Relaxed surfaces of Mg3TeSe2 (Cc)

Miller indices refer to the conventional cell with roughly a = 7.6 Å, b = 13.1 Å, c = 7.5 Å, beta = 109.3°. A slab's termination, or an adsorbate's site, needn't be the most stable one. Unless it was free, the lattice is the bulk crystal's, which may come from another functional.

A (010) slab (18 Mg, 12 Se and 6 Te atoms), relaxed in r2SCAN+rVV10 with the first 12 atoms held:
36
Lattice="7.4519 0 0 -2.4658 7.0422 0 0 0 31.5955" pbc="T T F"
Se 3.746 2.777 13.63
Mg -1.232 3.518 13.63
Te -1.227 6.288 13.676
Mg 3.816 0.215 13.784
Se 0.031 2.763 15.741
Mg 2.443 3.703 15.656
Mg -0.05 0.182 15.94
Se 2.524 6.284 15.854
Mg -1.142 3.736 17.812
Te 3.732 2.767 17.92
Se -1.212 6.298 17.965
Mg 1.261 7.039 17.966
Te -0.129 2.886 6.947
Se 2.399 6.36 7.068
Mg 7.079 0.284 7.643
Mg 2.235 3.964 7.713
Mg 3.639 0.202 9.108
Mg -1.271 3.692 9.339
Se -1.23 6.299 9.307
Se 3.736 2.78 9.383
Mg 0.068 0.229 11.385
Te 2.464 6.309 11.423
Se -0.005 2.799 11.454
Mg 2.483 3.528 11.517
Mg 7.442 0.007 20.079
Se 2.488 6.32 20.142
Te -0.029 2.788 20.172
Mg 2.561 3.75 20.211
Se -1.223 6.301 22.212
Mg 3.687 0.171 22.257
Se 3.729 2.778 22.288
Mg 6.132 3.723 22.488
Mg 7.193 0.443 23.882
Mg 2.12 3.805 23.952
Se -0.094 2.839 24.528
Te 2.364 6.407 24.648

A (010) slab with O added as an adsorbate (12 Mg, 1 O, 8 Se and 4 Te atoms), relaxed in r2SCAN+rVV10 with the first 16 atoms held:
25
Lattice="7.4519 0 0 -2.4658 7.0422 0 0 0 25.1258" pbc="T T F"
Te -0.027 2.815 5.692
Se 2.498 6.29 5.807
Mg 7.171 0.219 6.409
Mg 2.325 3.901 6.485
Mg 3.725 0.143 7.832
Mg -1.18 3.626 8.072
Se -1.136 6.232 8.072
Se 3.829 2.715 8.157
Te 2.564 6.239 10.134
Mg 0.174 0.153 10.166
Se 0.097 2.728 10.18
Mg 2.585 3.461 10.307
Mg -1.141 3.461 12.319
Se 3.823 2.728 12.446
Mg 3.9 0.153 12.46
Te -1.162 6.239 12.492
Se -0.006 2.718 14.514
Mg 2.468 3.529 14.512
Se 2.582 6.16 14.594
Mg -0.023 0.127 14.813
O 3.282 2.302 15.735
Mg 3.425 0.406 16.086
Mg -1.223 3.992 16.345
Se -1.178 6.417 16.854
Te 4.057 2.795 17.557

A (010) slab with O added as an adsorbate (12 Mg, 1 O, 8 Se and 4 Te atoms), relaxed in r2SCAN+rVV10 with the first 16 atoms held:
25
Lattice="7.4519 0 0 -2.4658 7.0422 0 0 0 25.1258" pbc="T T F"
Te -0.027 2.815 5.692
Se 2.498 6.29 5.807
Mg 7.171 0.219 6.409
Mg 2.325 3.901 6.485
Mg 3.725 0.143 7.832
Mg -1.18 3.626 8.072
Se -1.136 6.232 8.072
Se 3.829 2.715 8.157
Te 2.564 6.239 10.134
Mg 0.174 0.153 10.166
Se 0.097 2.728 10.18
Mg 2.585 3.461 10.307
Mg -1.141 3.461 12.319
Se 3.823 2.728 12.446
Mg 3.9 0.153 12.46
Te -1.162 6.239 12.492
Se 0.077 2.751 14.514
Mg 2.537 3.623 14.54
Se 2.546 6.23 14.596
Mg -0.048 0.167 14.768
O -1.137 6.225 15.818
Mg -1.384 4.143 16.116
Mg 3.208 0.106 16.175
Te 3.75 2.76 16.823
Se -0.92 6.045 17.762

A (010) slab with O added as an adsorbate (12 Mg, 1 O, 8 Se and 4 Te atoms), relaxed in r2SCAN+rVV10 with the first 16 atoms held:
25
Lattice="7.4519 0 0 -2.4658 7.0422 0 0 0 25.1258" pbc="T T F"
Te -0.027 2.815 5.692
Se 2.498 6.29 5.807
Mg 7.171 0.219 6.409
Mg 2.325 3.901 6.485
Mg 3.725 0.143 7.832
Mg -1.18 3.626 8.072
Se -1.136 6.232 8.072
Se 3.829 2.715 8.157
Te 2.564 6.239 10.134
Mg 0.174 0.153 10.166
Se 0.097 2.728 10.18
Mg 2.585 3.461 10.307
Mg -1.141 3.461 12.319
Se 3.823 2.728 12.446
Mg 3.9 0.153 12.46
Te -1.162 6.239 12.492
Se 0.14 2.751 14.432
Se 2.551 6.181 14.52
Mg 2.612 3.578 14.591
Mg 7.336 0.21 14.67
Mg -1.203 3.948 16.236
Mg 3.423 0.019 16.302
O -0.147 5.507 16.677
Te 3.88 2.689 16.903
Se -1.655 6.626 17.007

A (010) slab with S added as an adsorbate (12 Mg, 1 S, 8 Se and 4 Te atoms), relaxed in r2SCAN+rVV10 with the first 16 atoms held:
25
Lattice="7.4519 0 0 -2.4658 7.0422 0 0 0 25.1258" pbc="T T F"
Te -0.027 2.815 5.692
Se 2.498 6.29 5.807
Mg 7.171 0.219 6.409
Mg 2.325 3.901 6.485
Mg 3.725 0.143 7.832
Mg -1.18 3.626 8.072
Se -1.136 6.232 8.072
Se 3.829 2.715 8.157
Te 2.564 6.239 10.134
Mg 0.174 0.153 10.166
Se 0.097 2.728 10.18
Mg 2.585 3.461 10.307
Mg -1.141 3.461 12.319
Se 3.823 2.728 12.446
Mg 3.9 0.153 12.46
Te -1.162 6.239 12.492
Mg 2.469 3.699 14.39
Se 0.076 2.697 14.465
Se 2.595 6.279 14.553
Mg 0.055 0.104 14.864
Mg 3.618 0.238 16.426
Mg 6.126 3.711 16.363
Se -1.095 6.181 16.834
Te 3.178 3.108 17.076
S 5.21 1.769 17.559

A (010) slab with S added as an adsorbate (12 Mg, 1 S, 8 Se and 4 Te atoms), relaxed in r2SCAN+rVV10 with the first 16 atoms held:
25
Lattice="7.4519 0 0 -2.4658 7.0422 0 0 0 25.1258" pbc="T T F"
Te -0.027 2.815 5.692
Se 2.498 6.29 5.807
Mg 7.171 0.219 6.409
Mg 2.325 3.901 6.485
Mg 3.725 0.143 7.832
Mg -1.18 3.626 8.072
Se -1.136 6.232 8.072
Se 3.829 2.715 8.157
Te 2.564 6.239 10.134
Mg 0.174 0.153 10.166
Se 0.097 2.728 10.18
Mg 2.585 3.461 10.307
Mg -1.141 3.461 12.319
Se 3.823 2.728 12.446
Mg 3.9 0.153 12.46
Te -1.162 6.239 12.492
Se 0.079 2.742 14.468
Se 2.564 6.234 14.548
Mg 2.553 3.613 14.589
Mg -0.048 0.176 14.663
Mg -1.302 3.841 16.342
Mg 3.519 0.107 16.406
Te 3.715 2.767 16.954
Se -1.666 6.535 17.048
S 0.161 5.275 17.638

A (010) slab with S added as an adsorbate (12 Mg, 1 S, 8 Se and 4 Te atoms), relaxed in r2SCAN+rVV10 with the first 16 atoms held:
25
Lattice="7.4519 0 0 -2.4658 7.0422 0 0 0 25.1258" pbc="T T F"
Te -0.027 2.815 5.692
Se 2.498 6.29 5.807
Mg 7.171 0.219 6.409
Mg 2.325 3.901 6.485
Mg 3.725 0.143 7.832
Mg -1.18 3.626 8.072
Se -1.136 6.232 8.072
Se 3.829 2.715 8.157
Te 2.564 6.239 10.134
Mg 0.174 0.153 10.166
Se 0.097 2.728 10.18
Mg 2.585 3.461 10.307
Mg -1.141 3.461 12.319
Se 3.823 2.728 12.446
Mg 3.9 0.153 12.46
Te -1.162 6.239 12.492
Se 0.101 2.769 14.467
Se 2.641 6.104 14.471
Mg 2.591 3.506 14.584
Mg 0.013 0.193 14.784
Mg 6.047 3.727 16.284
Mg 4.792 0.227 16.655
Se -1.012 6.247 16.682
Te 3.691 2.689 17.038
S 7.12 0.375 17.5

A (010) slab with S added as an adsorbate (12 Mg, 1 S, 8 Se and 4 Te atoms), relaxed in r2SCAN+rVV10 with the first 16 atoms held:
25
Lattice="7.4519 0 0 -2.4658 7.0422 0 0 0 25.1258" pbc="T T F"
Te -0.027 2.815 5.692
Se 2.498 6.29 5.807
Mg 7.171 0.219 6.409
Mg 2.325 3.901 6.485
Mg 3.725 0.143 7.832
Mg -1.18 3.626 8.072
Se -1.136 6.232 8.072
Se 3.829 2.715 8.157
Te 2.564 6.239 10.134
Mg 0.174 0.153 10.166
Se 0.097 2.728 10.18
Mg 2.585 3.461 10.307
Mg -1.141 3.461 12.319
Se 3.823 2.728 12.446
Mg 3.9 0.153 12.46
Te -1.162 6.239 12.492
Se 0.184 2.702 14.396
Se 2.643 6.15 14.47
Mg 2.622 3.566 14.565
Mg 0.015 0.141 14.87
Mg -1.21 3.46 16.337
Mg 3.983 0.185 16.423
Se -0.765 6 16.684
Te 3.732 2.793 17.032
S -0.058 0.214 17.355

A (010) slab with S added as an adsorbate (12 Mg, 1 S, 8 Se and 4 Te atoms), relaxed in r2SCAN+rVV10 with the first 16 atoms held:
25
Lattice="7.4519 0 0 -2.4658 7.0422 0 0 0 25.1258" pbc="T T F"
Te -0.027 2.815 5.692
Se 2.498 6.29 5.807
Mg 7.171 0.219 6.409
Mg 2.325 3.901 6.485
Mg 3.725 0.143 7.832
Mg -1.18 3.626 8.072
Se -1.136 6.232 8.072
Se 3.829 2.715 8.157
Te 2.564 6.239 10.134
Mg 0.174 0.153 10.166
Se 0.097 2.728 10.18
Mg 2.585 3.461 10.307
Mg -1.141 3.461 12.319
Se 3.823 2.728 12.446
Mg 3.9 0.153 12.46
Te -1.162 6.239 12.492
Se 6.547 2.108 14.352
Se 2.506 5.924 14.58
Mg 2.91 3.413 14.843
Mg 4.987 6.738 14.963
S 0.957 2.198 15.703
Mg 0.954 6.913 16.364
Mg -1.149 3.337 16.618
Se -1.193 5.781 16.937
Te 3.84 2.388 17.332

A (010) slab (12 Mg, 8 Se and 4 Te atoms), relaxed in r2SCAN+rVV10 with the first 16 atoms held:
24
Lattice="7.4519 0 0 -2.4658 7.0422 0 0 0 25.1258" pbc="T T F"
Te -0.027 2.815 5.692
Se 2.498 6.29 5.807
Mg 7.171 0.219 6.409
Mg 2.325 3.901 6.485
Mg 3.725 0.143 7.832
Mg -1.18 3.626 8.072
Se -1.136 6.232 8.072
Se 3.829 2.715 8.157
Te 2.564 6.239 10.134
Mg 0.174 0.153 10.166
Se 0.097 2.728 10.18
Mg 2.585 3.461 10.307
Mg -1.141 3.461 12.319
Se 3.823 2.728 12.446
Mg 3.9 0.153 12.46
Te -1.162 6.239 12.492
Se 0.103 2.718 14.471
Mg 2.547 3.627 14.55
Se 2.591 6.233 14.555
Mg 0.002 0.144 14.791
Mg 6.054 3.904 16.144
Mg 3.445 0.217 16.218
Se -1.228 6.294 16.819
Te 3.702 2.813 16.93
